Relaxed structures: P42/mnm IrO2(110) on Fm-3m NbN(100)

1 cell of IrO2(110) on 2 of NbN(100), with [001] along [011]; the film is strained by −1.4% and −1.5% in the plane and +0.7% along its normal. The learned potential PET-MAD placed the film on the substrate, for up to three pairs of terminations. DFT then relaxed up to 6 Å on each side of the interface, with the rest of the substrate held and the rest of the film rigid, and the same atoms of each slab alone.

The interface (8 Ir, 12 N, 12 Nb and 16 O atoms), relaxed in r2SCAN+rVV10:
48
Lattice="3.1143 0 0 0 6.2286 0 0 0 38.4" pbc="T T F"
N 0.008 0.002 6.673
N 0.008 3.116 6.673
Nb 1.563 1.558 6.948
Nb 1.563 4.672 6.948
Nb 0.001 0.001 8.871
Nb 0.001 3.116 8.871
N 1.558 1.559 9.059
N 1.558 4.673 9.059
N 0 0 11.224
Nb 1.557 1.557 11.224
N 0 3.114 11.224
Nb 1.557 4.671 11.224
N 1.558 1.583 13.363
N 1.558 4.611 13.365
Nb 0.001 6.208 13.407
Nb 0.001 3.097 13.683
Nb 1.556 1.554 15.632
Nb 1.556 4.728 15.629
N 3.113 0.018 15.653
N 3.113 3.141 15.78
N 1.556 1.507 17.84
N 1.556 4.755 17.825
Nb 0 3.116 17.882
Nb 3.113 0.019 18.29
O 3.113 3.133 19.822
Ir 3.114 0.017 20.669
O 1.557 1.206 20.93
O 1.557 5.057 20.928
Ir 1.556 3.132 21.085
O 3.113 3.133 22.298
O 3.113 0.014 23.028
Ir 1.556 0.014 24.232
O 1.554 1.928 24.247
Ir 3.112 3.128 24.244
O 1.554 4.329 24.251
O 3.113 0.015 25.466
O 3.114 3.125 26.197
Ir 3.114 0.01 27.434
O 1.556 1.208 27.435
Ir 1.556 3.124 27.43
O 1.556 5.039 27.439
O 3.113 3.111 28.642
O 3.112 0.019 29.386
Ir 3.112 3.142 30.564
Ir 1.556 0.028 30.652
O 1.555 1.952 30.678
O 1.555 4.33 30.694
O 3.112 0.029 31.817

The strained slab of P42/mnm IrO2(110) alone (8 Ir and 16 O atoms), relaxed in r2SCAN+rVV10:
24
Lattice="3.1143 0 0 0 6.2286 0 0 0 25.6" pbc="T T F"
O 0.003 3.207 6.794
O 1.559 1.3 7.993
Ir 1.56 3.221 7.975
O 1.56 5.141 7.957
Ir 0.002 0.108 8.069
O 0.003 3.214 9.229
O 0.002 0.006 9.982
Ir 1.559 0.066 11.204
O 1.559 1.986 11.17
Ir 0.002 3.183 11.183
O 1.559 4.374 11.208
O 0.002 0.07 12.434
O 0.003 3.179 13.165
Ir 0.003 0.064 14.402
O 1.559 1.262 14.403
Ir 1.56 3.178 14.398
O 1.56 5.093 14.407
O 0.002 3.165 15.61
O 0.001 0.073 16.354
Ir 0.001 3.196 17.532
Ir 1.559 0.082 17.62
O 1.558 2.007 17.646
O 1.558 4.384 17.662
O 0.001 0.084 18.785
